Relaxed structures from a DFT study of interstitial H in a stack of amorphous Al2O3 between TiN(001) electrodes with 5.2 more O per nm²

They can include metastable forms and reference structures, such as a clean host or a free molecule. Learned potentials proposed many of the starting structures, and made any amorphous part.

A periodic cell (Al68HN65O114Ti65), relaxed in r2SCAN:
313
Lattice="10.79 0 0 0 10.79 0 0.1492 -0.0123 27.499" pbc="T T T"
Ti 8.82 4.155 0.009
N 0.972 0.542 0.132
N 5.15 1.319 0.147
N 9.309 2.178 0.127
N 2.669 2.982 0.146
N 6.802 3.822 0.135
N 0.171 4.61 0.106
Ti 2.316 5.028 0.063
N 4.323 5.463 0.096
N 8.482 6.352 0.109
Ti 10.62 6.851 0.084
Ti 8.061 8.484 0.061
N 7.627 10.462 0.137
N 1.837 7.155 0.237
N 5.943 7.957 0.19
N 10.119 8.841 0.179
N 3.494 9.617 0.201
N 8.876 4.235 2.132
N 9.708 0.103 2.196
Ti 0.98 0.536 2.228
N 3.074 0.918 2.206
Ti 5.149 1.344 2.206
N 7.218 1.748 2.195
Ti 9.299 2.138 2.211
N 0.586 2.578 2.183
Ti 2.69 2.97 2.224
N 4.732 3.401 2.229
Ti 6.774 3.797 2.212
Ti 0.174 4.606 2.188
N 2.247 5.058 2.19
Ti 4.338 5.465 2.237
N 6.387 5.897 2.158
Ti 8.448 6.322 2.191
N 10.544 6.735 2.185
N 3.903 7.553 2.225
Ti 5.927 7.979 2.219
N 8.043 8.403 2.174
N 1.414 9.239 2.218
Ti 3.488 9.644 2.235
N 5.558 10.054 2.206
Ti 7.631 10.489 2.229
Ti 1.866 7.162 2.256
Ti 10.133 8.865 2.254
Ti 9.707 0.098 4.329
N 0.995 0.506 4.327
N 5.15 1.331 4.324
Ti 7.222 1.747 4.34
N 9.297 2.163 4.318
Ti 0.583 2.58 4.349
N 2.658 2.99 4.324
N 6.806 3.822 4.325
Ti 8.883 4.242 4.314
N 0.163 4.656 4.304
Ti 2.237 5.065 4.346
N 4.32 5.48 4.338
Ti 6.397 5.892 4.313
N 8.466 6.316 4.312
Ti 10.53 6.731 4.293
N 1.823 7.149 4.339
N 5.977 7.974 4.329
Ti 8.05 8.395 4.3
N 10.123 8.812 4.346
Ti 1.404 9.221 4.333
N 3.485 9.632 4.335
Ti 5.564 10.051 4.344
N 7.637 10.468 4.333
Ti 3.079 0.914 4.352
Ti 4.737 3.402 4.366
Ti 3.901 7.563 4.369
Ti 0.983 0.475 6.434
Ti 5.158 1.315 6.424
Ti 9.315 2.137 6.432
Ti 2.65 2.964 6.425
Ti 6.822 3.825 6.447
Ti 0.133 4.681 6.413
Ti 8.484 6.355 6.42
N 10.526 6.738 6.436
Ti 1.772 7.174 6.426
Ti 6.001 7.986 6.421
Ti 3.483 9.631 6.426
Ti 7.661 10.448 6.432
N 9.715 0.084 6.463
N 3.071 0.911 6.487
N 7.232 1.739 6.476
N 0.582 2.585 6.486
N 4.732 3.404 6.492
N 8.883 4.243 6.471
N 2.231 5.076 6.475
Ti 4.339 5.498 6.454
N 6.404 5.904 6.474
N 3.903 7.561 6.496
N 8.053 8.397 6.478
Ti 10.11 8.806 6.467
N 1.401 9.219 6.476
N 5.568 10.043 6.476
N 1.03 0.506 8.493
N 5.139 1.323 8.492
N 9.321 2.163 8.48
N 2.658 2.981 8.512
N 6.82 3.813 8.502
Ti 2.144 5.145 8.507
N 4.328 5.499 8.512
N 8.454 6.348 8.504
N 1.785 7.121 8.491
N 6.001 7.971 8.513
N 10.095 8.805 8.54
N 3.489 9.62 8.5
N 7.65 10.461 8.543
Ti 4.684 3.343 8.626
Ti 8.922 4.226 8.641
N 0.142 4.69 8.552
Ti 3.928 7.589 8.643
Ti 3.068 0.877 8.685
Ti 7.243 1.688 8.674
Ti 0.612 2.568 8.675
Ti 6.472 5.95 8.673
Ti 5.547 10.039 8.746
Ti 1.413 9.189 8.807
Ti 9.775 0.105 8.894
Ti 8.01 8.452 8.877
Ti 10.433 6.771 8.991
O 7.18 1.935 10.469
O 4.846 3.627 10.506
O 8.662 4.13 10.546
O 2.525 5.066 10.53
O 6.317 5.604 10.5
O 3.889 7.282 10.536
O 1.57 8.985 10.516
O 5.507 9.946 10.549
O 10.019 0.178 10.574
O 3.116 0.913 10.611
O 0.6 2.632 10.604
H 2.626 4.093 10.607
O 10.125 6.895 10.711
Al 6.783 3.78 10.816
Al 4.476 5.556 10.777
O 7.882 8.523 10.799
Al 10.013 3.455 11.499
Al 2.638 8.101 11.574
Al 4.374 0.147 11.744
Al 1.972 1.86 11.652
Al 9.233 7.954 11.844
Al 6.829 9.638 11.939
Al 7.331 1.478 12.235
O 2.668 3.373 12.225
Al 10.088 0.068 12.403
O 9.097 2.251 12.443
Al 1.901 5.008 12.39
O 3.589 9.384 12.359
O 8.259 10.665 12.371
O 5.977 0.332 12.531
O 6.392 3.112 12.498
O 0.16 4.551 12.494
O 4.461 5.246 12.519
O 10.424 9.082 12.537
O 1.974 6.795 12.551
O 1.028 0.864 12.716
Al 4.517 3.323 12.694
O 4.005 1.495 12.938
O 6.042 8.567 13.225
O 8.608 7.761 13.523
Al 4.392 8.767 13.81
Al 9.287 2.452 14.2
Al 10.404 8.336 14.169
O 10.021 0.547 14.258
O 8.94 4.243 14.325
O 1.929 4.949 14.32
Al 4.821 5.641 14.289
Al 10.759 4.64 14.381
O 3.827 7.184 14.393
O 1.46 8.632 14.418
Al 0.964 1.261 14.507
O 4.42 3.865 14.496
O 6.545 6.114 14.508
O 10.707 6.544 14.453
Al 1.95 6.871 14.456
Al 7.112 7.956 14.522
O 0.164 2.835 14.618
Al 4.029 1.06 14.669
O 2.573 2.013 14.906
O 3.835 10.072 14.918
O 7.984 1.599 15.024
Al 2.823 3.696 15.275
Al 7.809 5.144 15.28
O 7.4 9.701 15.313
Al 8.842 10.698 15.415
O 9.865 9.077 15.695
Al 2.264 9.545 15.653
O 1.331 0.188 15.909
O 5.195 1.49 15.926
Al 6.743 2.277 15.986
O 1.524 6.838 16.22
O 6.075 7.959 16.188
O 6.948 3.979 16.274
O 8.677 6.335 16.316
Al 10.535 6.46 16.288
O 10.704 4.719 16.364
O 4.353 5.536 16.504
O 2.35 3.703 17.018
Al 6.89 9.352 16.974
Al 5.445 6.675 17.169
O 2.786 8.822 17.203
O 8.891 0.11 17.256
Al 0.612 3.637 17.518
Al 9.793 9.245 17.483
O 10.804 1.969 17.569
Al 1.315 0.697 17.656
O 6.952 1.901 17.74
O 3.274 0.873 17.82
Al 5.082 1.428 17.823
Al 1.714 7.438 17.828
Al 3.604 4.693 17.896
O 10.516 7.471 17.855
Al 8.266 6.736 18.002
O 8.135 8.511 17.952
O 0.551 9.891 18.038
O 5.652 10.198 17.989
Al 6.853 3.841 18.148
O 6.725 5.86 18.136
O 4.858 3.336 18.174
Al 4.129 9.244 18.215
Al 9.001 1.678 18.274
O 8.714 3.535 18.367
O 2.349 5.897 18.498
O 4.71 7.586 18.501
O 0.372 3.968 19.325
O 9.176 6.159 19.468
O 1.463 0.721 19.559
Al 3.195 1.02 19.619
O 1.43 7.863 19.636
O 5.021 1.266 19.748
Al 9.444 4.403 19.694
O 4.313 5.269 19.786
Al 0.932 9.792 19.792
O 3.723 9.901 19.818
O 6.613 3.786 19.905
Al 10.437 7.424 19.895
O 9.196 1.235 20.038
Al 4.848 3.356 20.142
Al 5.27 6.887 20.101
O 9.984 9.207 20.081
O 3.056 2.772 20.184
Al 2.751 6.284 20.18
Al 5.639 10.306 20.248
O 6.2 8.519 20.375
Al 1.522 3.479 20.629
Al 8.823 10.338 21.008
O 3.748 7.465 21.093
O 7.093 0.159 21.181
O 1.855 5.144 21.21
O 8.904 3.894 21.319
O 6.538 6.199 21.269
O 1.658 9.781 21.429
Al 6.9 4.385 21.534
Al 9.633 2.121 21.646
O 10.635 6.856 21.638
Al 3.381 9.169 21.619
Al 6.963 7.852 21.812
O 0.552 2.671 21.855
O 5.335 3.46 21.926
O 4.89 10.096 21.936
O 8.48 8.697 22.034
O 9.886 0.327 22.248
Al 0.929 5.766 22.538
Al 6.028 0.402 22.687
Al 0.655 10.451 22.737
Al 9.739 7.795 22.867
O 7.282 4.632 23.28
O 4.715 1.374 23.436
O 9.03 2.449 23.396
O 1.625 0.919 23.526
Al 4.495 3.323 23.538
O 2.754 3.512 23.453
O 6.41 7.739 23.511
O 0.219 8.872 23.494
O 3.031 9.433 23.476
Al 1.237 2.711 23.619
Al 9.008 4.322 23.638
O 0.136 4.571 23.61
O 2.001 6.724 23.571
O 9.011 6.446 23.723
O 4.681 5.288 23.795
O 7.332 10.633 23.799
Al 3.296 0.376 23.986
Al 6.28 5.952 23.97
Al 1.816 8.374 24.216
Al 8.528 1.076 24.436
Al 3.243 5.867 24.561
Al 6.952 9.05 24.631
O 0.689 2.874 25.437
O 4.873 3.314 25.401
O 9.718 0.253 25.454
O 9.197 4.522 25.521
Al 0.334 4.758 25.501
Al 8.75 6.475 25.513
O 3.785 7.291 25.515
O 7.449 1.818 25.607
O 6.906 6.017 25.616
O 8.232 8.293 25.612
O 5.672 9.716 25.611
O 3.252 0.762 25.669
O 2.14 5.088 25.692
O 10.631 6.552 25.749
O 1.577 9.091 25.749
Ti 4.894 3.361 27.109
Ti 9.86 0.101 27.21
Ti 7.336 1.717 27.332
Ti 0.751 2.51 27.27
Ti 3.993 7.54 27.259
Ti 5.655 9.998 27.346
Ti 3.24 0.905 27.378
Ti 6.485 5.904 27.468
Ti 1.565 9.258 27.462

A periodic cell (Al68HN65O114Ti65), relaxed in r2SCAN:
313
Lattice="10.79 0 0 0 10.79 0 0.1492 -0.0123 27.499" pbc="T T T"
Ti 8.822 4.153 0.013
N 0.968 0.538 0.147
N 9.308 2.173 0.136
N 6.798 3.818 0.139
N 0.166 4.605 0.109
Ti 2.306 5.027 0.074
N 4.32 5.461 0.096
N 8.478 6.348 0.115
Ti 10.618 6.843 0.089
Ti 8.06 8.48 0.065
N 7.623 10.459 0.144
N 5.146 1.315 0.152
N 2.663 2.974 0.152
N 1.832 7.153 0.24
N 5.939 7.952 0.193
N 10.116 8.839 0.188
N 3.489 9.613 0.208
N 8.872 4.23 2.137
N 9.705 0.098 2.211
Ti 0.977 0.53 2.247
N 3.07 0.912 2.219
Ti 5.139 1.341 2.213
N 7.215 1.744 2.202
Ti 9.3 2.132 2.217
N 0.582 2.572 2.196
Ti 2.68 2.964 2.227
N 4.726 3.396 2.231
Ti 6.773 3.795 2.215
Ti 0.17 4.598 2.203
N 2.243 5.052 2.189
Ti 4.332 5.457 2.241
N 6.384 5.892 2.16
Ti 8.443 6.319 2.196
N 10.54 6.731 2.191
N 3.898 7.55 2.228
Ti 5.921 7.971 2.222
N 8.04 8.398 2.179
N 1.41 9.234 2.231
Ti 3.484 9.64 2.239
N 5.553 10.048 2.212
Ti 7.629 10.484 2.237
Ti 1.864 7.161 2.261
Ti 10.13 8.86 2.262
Ti 9.697 0.094 4.347
N 5.147 1.326 4.326
Ti 7.214 1.743 4.349
N 9.293 2.158 4.328
N 2.654 2.987 4.336
N 6.799 3.818 4.326
Ti 8.878 4.236 4.315
N 0.162 4.651 4.318
Ti 2.234 5.066 4.319
N 4.313 5.476 4.344
Ti 6.389 5.887 4.317
N 8.461 6.309 4.316
Ti 10.533 6.72 4.303
N 1.82 7.138 4.348
N 5.972 7.968 4.331
Ti 8.049 8.388 4.305
Ti 1.401 9.206 4.349
N 3.481 9.627 4.343
N 7.633 10.462 4.337
N 0.99 0.5 4.359
Ti 3.078 0.907 4.37
Ti 0.582 2.581 4.367
Ti 4.729 3.396 4.368
Ti 3.891 7.558 4.371
N 10.12 8.805 4.354
Ti 5.564 10.046 4.351
Ti 0.979 0.472 6.425
Ti 5.147 1.317 6.417
Ti 9.309 2.141 6.449
Ti 2.641 2.989 6.444
Ti 6.812 3.832 6.44
Ti 0.15 4.674 6.413
Ti 8.478 6.344 6.421
N 10.525 6.726 6.448
Ti 1.781 7.139 6.442
Ti 6 7.967 6.42
Ti 3.482 9.619 6.438
Ti 7.654 10.44 6.428
N 9.712 0.079 6.489
N 3.066 0.906 6.509
N 7.224 1.738 6.479
N 0.579 2.581 6.509
N 4.726 3.402 6.495
N 8.881 4.241 6.477
N 2.228 5.066 6.481
Ti 4.309 5.484 6.453
N 6.396 5.897 6.474
N 3.901 7.552 6.498
N 8.048 8.387 6.477
Ti 10.106 8.794 6.473
N 1.399 9.209 6.486
N 5.567 10.038 6.477
N 5.141 1.319 8.502
N 9.303 2.17 8.484
N 2.657 2.99 8.512
N 6.814 3.815 8.5
N 4.323 5.489 8.523
N 8.44 6.337 8.509
N 1.785 7.125 8.487
N 6.002 7.96 8.513
N 10.083 8.789 8.536
N 3.503 9.609 8.501
N 1.029 0.486 8.583
N 0.139 4.681 8.581
N 7.643 10.452 8.551
Ti 3.174 0.882 8.67
Ti 7.205 1.708 8.679
Ti 0.594 2.677 8.688
Ti 4.672 3.372 8.655
Ti 8.888 4.22 8.659
Ti 6.461 5.935 8.691
Ti 3.943 7.592 8.658
Ti 5.572 10.025 8.746
Ti 2.187 5.114 8.754
Ti 1.412 9.085 8.783
Ti 9.659 0.081 8.862
Ti 8.007 8.419 8.891
Ti 10.427 6.737 8.989
H 0.957 0.438 9.61
O 9.997 0.172 10.54
O 7.16 1.937 10.477
O 4.851 3.616 10.519
O 2.505 5.195 10.525
O 6.296 5.599 10.502
O 3.927 7.323 10.534
O 1.569 8.999 10.504
O 3.106 0.912 10.591
O 0.602 2.611 10.598
O 8.648 4.127 10.555
O 5.521 9.962 10.553
O 10.117 6.893 10.706
Al 6.769 3.784 10.848
Al 4.416 5.544 10.784
O 7.875 8.515 10.8
Al 10.013 3.443 11.494
Al 2.638 8.107 11.565
Al 4.372 0.144 11.736
Al 2.039 1.913 11.686
Al 9.234 7.957 11.844
Al 6.821 9.638 11.949
Al 7.316 1.477 12.248
O 2.683 3.42 12.264
Al 1.894 5.019 12.289
Al 10.08 0.088 12.386
O 9.098 2.241 12.435
O 3.587 9.388 12.351
O 8.249 10.671 12.353
O 6.387 3.108 12.52
O 0.153 4.559 12.461
O 4.496 5.265 12.525
O 1.969 6.81 12.543
O 10.42 9.098 12.522
O 5.96 0.33 12.564
O 1.029 0.889 12.686
Al 4.502 3.355 12.694
O 3.967 1.499 12.899
O 6.04 8.564 13.224
O 8.607 7.775 13.518
Al 4.388 8.767 13.804
O 10.024 0.548 14.242
Al 9.292 2.463 14.193
Al 10.41 8.35 14.16
O 8.946 4.251 14.307
O 1.912 4.963 14.301
Al 4.819 5.648 14.304
Al 10.773 4.652 14.35
O 10.7 6.556 14.439
Al 1.946 6.868 14.436
O 3.823 7.19 14.39
O 1.46 8.639 14.408
Al 0.964 1.257 14.488
O 4.412 3.869 14.498
O 6.549 6.122 14.511
Al 7.112 7.958 14.523
Al 4.035 1.061 14.644
O 0.172 2.841 14.603
O 2.573 2.001 14.888
O 3.835 10.076 14.907
O 7.99 1.605 15.014
Al 2.793 3.693 15.229
Al 7.817 5.149 15.271
O 7.404 9.709 15.307
Al 8.847 10.703 15.407
Al 2.266 9.547 15.645
O 9.868 9.086 15.687
O 1.326 0.189 15.9
O 5.197 1.492 15.907
Al 6.743 2.282 15.974
O 1.521 6.846 16.208
O 6.079 7.969 16.188
O 6.958 3.983 16.265
O 8.679 6.345 16.305
Al 10.535 6.464 16.272
O 10.697 4.723 16.353
O 4.37 5.553 16.488
O 2.347 3.709 16.985
Al 6.895 9.362 16.969
O 8.892 0.116 17.249
Al 5.458 6.683 17.169
O 2.789 8.826 17.197
Al 0.612 3.643 17.5
Al 9.796 9.249 17.474
Al 1.318 0.7 17.646
O 10.807 1.972 17.561
O 6.946 1.908 17.729
O 3.273 0.884 17.812
Al 5.08 1.434 17.81
Al 1.717 7.438 17.817
O 10.514 7.474 17.847
Al 3.603 4.694 17.855
O 8.14 8.518 17.948
Al 8.278 6.743 17.994
O 0.552 9.895 18.035
O 5.654 10.203 17.984
Al 6.857 3.846 18.139
O 6.737 5.864 18.131
O 4.854 3.347 18.163
Al 4.134 9.243 18.209
Al 9.009 1.68 18.268
O 8.716 3.533 18.364
O 2.362 5.897 18.485
O 4.718 7.588 18.502
O 0.375 3.972 19.312
O 9.181 6.161 19.465
O 1.467 0.725 19.554
Al 3.198 1.027 19.61
O 1.434 7.859 19.628
O 5.023 1.271 19.738
Al 9.447 4.405 19.687
O 4.321 5.276 19.796
Al 0.937 9.795 19.787
O 3.725 9.904 19.811
O 6.614 3.792 19.898
Al 10.442 7.426 19.89
O 9.201 1.236 20.035
Al 4.844 3.376 20.133
Al 5.273 6.891 20.104
O 9.99 9.208 20.083
O 3.058 2.777 20.179
Al 2.759 6.284 20.17
Al 5.64 10.315 20.241
O 6.201 8.526 20.378
Al 1.522 3.483 20.616
Al 8.828 10.341 21.006
O 3.747 7.469 21.091
O 7.096 0.164 21.181
O 1.855 5.147 21.201
O 8.908 3.895 21.314
O 6.544 6.204 21.273
O 1.661 9.782 21.425
Al 6.903 4.387 21.528
Al 9.637 2.123 21.643
O 10.637 6.858 21.637
Al 3.384 9.174 21.611
O 0.557 2.677 21.85
Al 6.967 7.858 21.812
O 5.337 3.464 21.922
O 4.886 10.109 21.931
O 8.484 8.703 22.038
O 9.891 0.33 22.248
Al 0.931 5.766 22.532
Al 6.03 0.409 22.682
Al 0.661 10.452 22.734
Al 9.745 7.798 22.866
O 7.286 4.633 23.278
O 4.718 1.38 23.441
O 9.033 2.45 23.396
O 1.631 0.925 23.521
Al 4.499 3.328 23.535
O 2.756 3.53 23.463
O 6.412 7.744 23.512
O 0.226 8.874 23.495
O 3.034 9.435 23.476
Al 1.241 2.717 23.613
Al 9.01 4.322 23.636
O 0.138 4.572 23.609
O 2 6.72 23.572
O 9.013 6.451 23.725
O 4.686 5.288 23.799
O 7.33 10.637 23.801
Al 3.3 0.378 23.985
Al 6.284 5.955 23.965
Al 1.825 8.37 24.218
Al 8.53 1.078 24.436
Al 3.237 5.851 24.557
Al 6.953 9.054 24.632
O 0.689 2.871 25.438
O 4.869 3.313 25.406
O 9.716 0.253 25.461
O 9.197 4.521 25.522
Al 0.333 4.757 25.5
Al 8.749 6.475 25.513
O 3.773 7.285 25.513
O 7.451 1.817 25.612
O 6.906 6.016 25.616
O 8.229 8.293 25.618
O 5.672 9.715 25.616
O 3.248 0.756 25.672
O 2.136 5.085 25.699
O 10.628 6.551 25.756
O 1.575 9.089 25.753
Ti 4.888 3.358 27.112
Ti 9.857 0.099 27.215
Ti 7.332 1.714 27.336
Ti 0.749 2.508 27.266
Ti 3.986 7.534 27.255
Ti 3.235 0.9 27.38
Ti 5.653 9.994 27.351
Ti 6.478 5.9 27.465
Ti 1.559 9.253 27.465

A periodic cell (Al68HN65O114Ti65), relaxed in r2SCAN:
313
Lattice="10.79 0 0 0 10.79 0 0.1492 -0.0123 27.499" pbc="T T T"
Ti 8.817 4.159 0.01
N 0.964 0.541 0.134
N 5.143 1.317 0.149
N 9.301 2.178 0.13
N 2.659 2.978 0.144
N 6.794 3.822 0.136
N 0.162 4.609 0.104
Ti 2.303 5.026 0.072
N 4.316 5.463 0.092
N 8.476 6.349 0.111
Ti 10.614 6.847 0.083
Ti 8.058 8.48 0.065
N 7.618 10.461 0.139
N 1.828 7.156 0.235
N 5.933 7.955 0.192
N 10.112 8.841 0.18
N 3.487 9.614 0.203
N 8.867 4.234 2.134
N 9.699 0.101 2.196
Ti 0.97 0.534 2.227
N 3.064 0.915 2.207
Ti 5.138 1.345 2.202
N 7.209 1.748 2.197
Ti 9.291 2.137 2.21
N 0.576 2.576 2.183
Ti 2.678 2.97 2.223
N 4.722 3.398 2.224
Ti 6.765 3.795 2.213
Ti 0.168 4.607 2.195
N 2.239 5.056 2.185
Ti 4.323 5.463 2.237
N 6.38 5.895 2.16
Ti 8.443 6.321 2.192
N 10.536 6.733 2.187
N 3.893 7.551 2.225
Ti 5.92 7.976 2.216
N 8.034 8.401 2.174
N 1.406 9.236 2.22
Ti 3.481 9.639 2.233
N 5.549 10.05 2.213
Ti 7.621 10.486 2.227
Ti 1.856 7.16 2.253
Ti 10.124 8.859 2.256
Ti 9.703 0.095 4.328
N 0.984 0.503 4.328
Ti 3.06 0.913 4.347
N 5.137 1.332 4.313
Ti 7.214 1.75 4.343
N 9.287 2.162 4.315
N 2.646 2.99 4.327
N 6.794 3.821 4.325
Ti 8.873 4.245 4.311
N 0.156 4.654 4.317
Ti 2.225 5.064 4.311
N 4.306 5.476 4.345
Ti 6.384 5.888 4.319
N 8.456 6.314 4.315
Ti 10.527 6.726 4.297
N 1.813 7.142 4.347
N 5.966 7.966 4.321
Ti 8.044 8.386 4.296
N 10.115 8.808 4.348
Ti 1.396 9.216 4.334
N 3.469 9.629 4.328
N 7.631 10.464 4.324
Ti 0.572 2.582 4.351
Ti 4.723 3.403 4.361
Ti 3.885 7.551 4.367
Ti 5.55 10.048 4.372
Ti 0.971 0.481 6.437
Ti 5.131 1.341 6.415
Ti 9.306 2.144 6.424
Ti 2.63 2.986 6.428
Ti 6.805 3.834 6.443
Ti 0.147 4.681 6.423
Ti 8.482 6.352 6.426
Ti 5.994 7.95 6.41
Ti 3.437 9.617 6.411
Ti 7.679 10.443 6.419
N 9.709 0.083 6.461
N 3.054 0.909 6.482
N 7.221 1.74 6.47
N 0.571 2.585 6.49
N 4.716 3.404 6.49
N 8.877 4.243 6.477
N 2.217 5.066 6.484
Ti 4.287 5.479 6.465
N 6.39 5.897 6.476
N 10.518 6.732 6.45
Ti 1.769 7.141 6.459
N 3.888 7.552 6.494
N 8.043 8.39 6.471
Ti 10.108 8.801 6.468
N 1.388 9.211 6.476
N 5.553 10.038 6.452
N 1.019 0.502 8.499
N 5.119 1.325 8.464
N 9.301 2.159 8.481
N 2.641 2.97 8.512
N 6.812 3.796 8.507
N 4.306 5.489 8.521
N 8.439 6.347 8.509
N 1.777 7.129 8.489
N 5.99 7.977 8.516
N 10.081 8.806 8.544
N 3.482 9.618 8.501
Ti 5.521 10.02 8.473
N 7.643 10.453 8.52
Ti 7.254 1.705 8.63
Ti 4.658 3.323 8.641
Ti 8.9 4.224 8.649
N 0.131 4.685 8.566
Ti 3.055 0.876 8.705
Ti 0.593 2.57 8.673
Ti 6.458 5.949 8.681
Ti 3.909 7.588 8.65
Ti 2.153 5.106 8.755
Ti 1.409 9.186 8.816
Ti 9.766 0.101 8.897
Ti 7.988 8.464 8.902
Ti 10.422 6.77 8.978
H 6.116 0.242 10.431
O 7.125 1.836 10.474
O 4.844 3.595 10.501
O 8.625 4.102 10.546
O 2.5 5.18 10.524
O 6.286 5.585 10.487
O 3.936 7.32 10.531
O 1.582 8.995 10.526
O 5.584 10.203 10.493
O 10 0.174 10.58
O 3.12 0.933 10.633
O 0.561 2.636 10.595
O 10.112 6.898 10.702
Al 6.75 3.754 10.805
Al 4.41 5.524 10.753
O 7.87 8.556 10.84
Al 9.995 3.47 11.501
Al 1.949 1.931 11.611
Al 2.655 8.094 11.567
Al 4.35 0.181 11.816
Al 9.253 7.959 11.844
Al 6.919 9.613 12.1
Al 7.342 1.49 12.285
O 2.677 3.379 12.26
Al 1.914 5.001 12.294
O 3.641 9.376 12.34
Al 10.127 0.082 12.411
O 8.297 10.689 12.443
O 9.095 2.265 12.453
O 6.392 3.102 12.495
O 0.161 4.566 12.471
O 4.481 5.248 12.504
O 10.443 9.09 12.534
O 5.997 0.293 12.595
O 1.988 6.801 12.551
O 1.05 0.895 12.7
Al 4.5 3.335 12.704
O 4.055 1.514 12.986
O 6.054 8.539 13.272
O 8.607 7.796 13.518
Al 4.398 8.764 13.826
Al 9.313 2.461 14.209
Al 10.43 8.349 14.168
O 10.055 0.561 14.268
O 8.959 4.249 14.325
O 1.927 4.961 14.311
Al 4.839 5.647 14.262
Al 10.786 4.655 14.358
O 10.706 6.558 14.444
Al 1.962 6.862 14.441
O 3.841 7.18 14.395
O 1.484 8.637 14.409
Al 0.994 1.278 14.502
O 4.43 3.886 14.503
O 6.562 6.107 14.517
O 0.19 2.851 14.612
Al 7.132 7.932 14.57
Al 4.046 1.07 14.707
O 2.593 2.023 14.928
O 3.844 10.076 14.92
O 8 1.602 15.018
Al 2.823 3.718 15.265
Al 7.827 5.137 15.288
O 7.419 9.7 15.326
Al 8.864 10.701 15.414
O 9.887 9.085 15.694
Al 2.272 9.544 15.659
O 1.349 0.194 15.907
O 5.22 1.489 15.949
Al 6.768 2.273 16.002
O 1.529 6.851 16.213
O 6.095 7.957 16.209
O 6.97 3.974 16.283
O 8.68 6.356 16.305
Al 10.542 6.468 16.279
O 10.704 4.73 16.367
O 4.362 5.541 16.524
O 2.355 3.712 17.016
Al 6.907 9.36 16.989
Al 5.457 6.672 17.184
O 2.802 8.821 17.205
O 8.904 0.114 17.257
Al 0.618 3.646 17.516
Al 9.808 9.251 17.485
O 10.812 1.975 17.567
Al 1.327 0.705 17.654
O 3.287 0.878 17.825
Al 5.096 1.435 17.839
O 6.974 1.902 17.756
Al 1.724 7.437 17.826
Al 3.61 4.693 17.897
O 10.523 7.474 17.853
Al 8.283 6.742 18.003
O 8.152 8.517 17.961
O 0.567 9.895 18.037
O 5.666 10.199 18.005
O 6.746 5.859 18.141
O 4.87 3.338 18.182
Al 6.868 3.849 18.157
Al 4.141 9.243 18.222
Al 9.011 1.683 18.279
O 8.726 3.541 18.377
O 2.356 5.899 18.501
O 4.723 7.587 18.513
O 0.381 3.971 19.326
O 9.189 6.164 19.471
O 1.471 0.728 19.56
Al 3.203 1.024 19.623
O 1.439 7.866 19.636
Al 9.457 4.41 19.702
O 5.03 1.268 19.756
O 4.321 5.272 19.797
Al 0.944 9.797 19.792
O 3.728 9.903 19.821
O 6.622 3.788 19.913
Al 10.448 7.43 19.897
O 9.206 1.239 20.043
Al 4.854 3.364 20.147
Al 5.274 6.89 20.114
O 9.995 9.213 20.081
O 3.065 2.775 20.188
Al 2.757 6.287 20.183
Al 5.649 10.308 20.25
O 6.207 8.521 20.384
Al 1.529 3.48 20.63
Al 8.833 10.341 21.011
O 3.752 7.467 21.1
O 7.102 0.162 21.185
O 1.861 5.145 21.211
O 8.915 3.902 21.328
O 6.545 6.201 21.278
O 1.666 9.785 21.431
Al 6.906 4.387 21.539
O 10.642 6.86 21.64
Al 3.388 9.173 21.621
Al 9.641 2.122 21.651
Al 6.974 7.854 21.817
O 0.56 2.673 21.858
O 5.341 3.462 21.931
O 4.894 10.102 21.938
O 8.49 8.701 22.037
O 9.895 0.329 22.253
Al 0.932 5.766 22.538
Al 6.033 0.407 22.687
Al 0.664 10.451 22.741
Al 9.749 7.799 22.87
O 7.285 4.632 23.286
O 4.72 1.378 23.441
O 9.033 2.449 23.398
O 1.633 0.922 23.527
Al 4.499 3.325 23.541
O 2.757 3.521 23.461
O 6.413 7.743 23.512
O 0.23 8.873 23.497
O 3.039 9.434 23.479
Al 1.243 2.713 23.62
Al 9.012 4.322 23.634
O 0.138 4.573 23.611
O 2.003 6.721 23.572
O 9.011 6.45 23.721
O 4.684 5.289 23.799
O 7.334 10.635 23.802
Al 3.303 0.377 23.988
Al 6.282 5.955 23.968
Al 1.83 8.37 24.222
Al 8.529 1.079 24.438
Al 3.239 5.856 24.561
Al 6.954 9.053 24.632
O 0.686 2.872 25.437
O 4.869 3.314 25.405
O 9.715 0.253 25.458
O 9.195 4.523 25.52
Al 0.332 4.758 25.501
Al 8.747 6.476 25.511
O 3.77 7.292 25.512
O 7.446 1.819 25.608
O 6.903 6.019 25.617
O 8.229 8.293 25.614
O 5.667 9.715 25.608
O 3.252 0.759 25.672
O 2.135 5.087 25.695
O 1.575 9.095 25.75
O 10.627 6.554 25.75
Ti 4.884 3.361 27.112
Ti 9.853 0.1 27.213
Ti 7.33 1.719 27.332
Ti 0.744 2.51 27.267
Ti 3.983 7.537 27.256
Ti 5.647 9.996 27.341
Ti 3.231 0.904 27.38
Ti 6.473 5.899 27.463
Ti 1.555 9.256 27.462
